Relaxed surfaces of TiC8 (P6/mmm)

Miller indices refer to the conventional cell with roughly a = 5.0 Å, c = 3.5 Å. A slab's termination, or an adsorbate's site, needn't be the most stable one. Unless it was free, the lattice is the bulk crystal's, which may come from another functional.

A (0001) slab (48 C and 6 Ti atoms), relaxed in r2SCAN:
54
Lattice="4.9919 0 0 0 8.6491 0 0 0 25.8908" pbc="T T F"
Ti 2.496 4.325 7.438
C 1.255 0.722 9.218
C 3.736 0.722 9.218
C 0 1.447 9.22
C 2.496 1.426 9.237
C 2.496 2.86 9.241
C 2.496 5.789 9.241
C 0 7.202 9.22
C 2.496 7.223 9.237
C 1.255 7.927 9.218
C 3.736 7.927 9.218
C 0 2.868 9.255
C 1.233 3.592 9.265
C 3.759 3.592 9.265
C 1.233 5.057 9.265
C 3.759 5.057 9.265
C 0 5.781 9.255
Ti 0 0 11.069
Ti 2.496 4.325 11.101
C 1.262 0.729 12.934
C 3.73 0.729 12.934
C 2.496 1.442 12.936
C 0 1.457 12.94
C 0 7.192 12.94
C 2.496 7.207 12.936
C 1.262 7.92 12.934
C 3.73 7.92 12.934
C 0 2.883 12.956
C 2.496 2.867 12.953
C 1.234 3.596 12.958
C 3.758 3.596 12.958
C 1.234 5.053 12.958
C 3.758 5.053 12.958
C 0 5.766 12.956
C 2.496 5.782 12.953
Ti 0 0 14.791
Ti 2.496 4.325 14.824
C 1.263 0.733 16.628
C 3.729 0.733 16.628
C 2.496 1.457 16.637
C 2.496 7.192 16.637
C 1.263 7.916 16.628
C 3.729 7.916 16.628
C 0 1.465 16.652
C 0 2.899 16.656
C 2.496 2.878 16.673
C 1.24 3.602 16.674
C 3.751 3.602 16.674
C 1.24 5.047 16.674
C 3.751 5.047 16.674
C 0 5.75 16.656
C 2.496 5.771 16.673
C 0 7.184 16.652
Ti 0 0 18.454

A (0001) slab (48 C and 6 Ti atoms), relaxed in r2SCAN with the first 18 atoms held:
54
Lattice="4.9919 0 0 0 8.6491 0 0 0 24.0257" pbc="T T F"
Ti 0 0 11.08
Ti 2.496 4.325 11.08
C 1.261 0.73 12.945
C 3.731 0.73 12.945
C 2.496 1.442 12.945
C 0 1.459 12.945
C 0 2.883 12.945
C 2.496 2.866 12.945
C 1.235 3.595 12.945
C 3.757 3.595 12.945
C 1.235 5.054 12.945
C 3.757 5.054 12.945
C 0 5.766 12.945
C 2.496 5.783 12.945
C 0 7.19 12.945
C 2.496 7.207 12.945
C 1.261 7.919 12.945
C 3.731 7.919 12.945
Ti 0 0 7.382
Ti 2.496 4.325 7.381
C 1.26 0.729 9.218
C 3.732 0.729 9.218
C 2.496 1.442 9.192
C 0 1.457 9.211
C 0 2.883 9.191
C 2.496 2.868 9.211
C 1.236 3.595 9.218
C 3.756 3.595 9.218
C 1.236 5.054 9.218
C 3.756 5.054 9.218
C 0 5.766 9.191
C 2.496 5.781 9.211
C 0 7.192 9.211
C 2.496 7.207 9.192
C 1.26 7.92 9.218
C 3.732 7.92 9.218
Ti 0 0 14.801
Ti 2.496 4.325 14.801
C 1.256 0.725 16.638
C 3.736 0.725 16.638
C 2.496 1.442 16.618
C 0 1.451 16.642
C 0 2.882 16.618
C 2.496 2.873 16.642
C 1.24 3.599 16.638
C 3.751 3.599 16.638
C 1.24 5.05 16.638
C 3.751 5.05 16.638
C 0 5.767 16.618
C 2.496 5.776 16.642
C 0 7.198 16.642
C 2.496 7.207 16.618
C 1.256 7.924 16.638
C 3.736 7.924 16.638
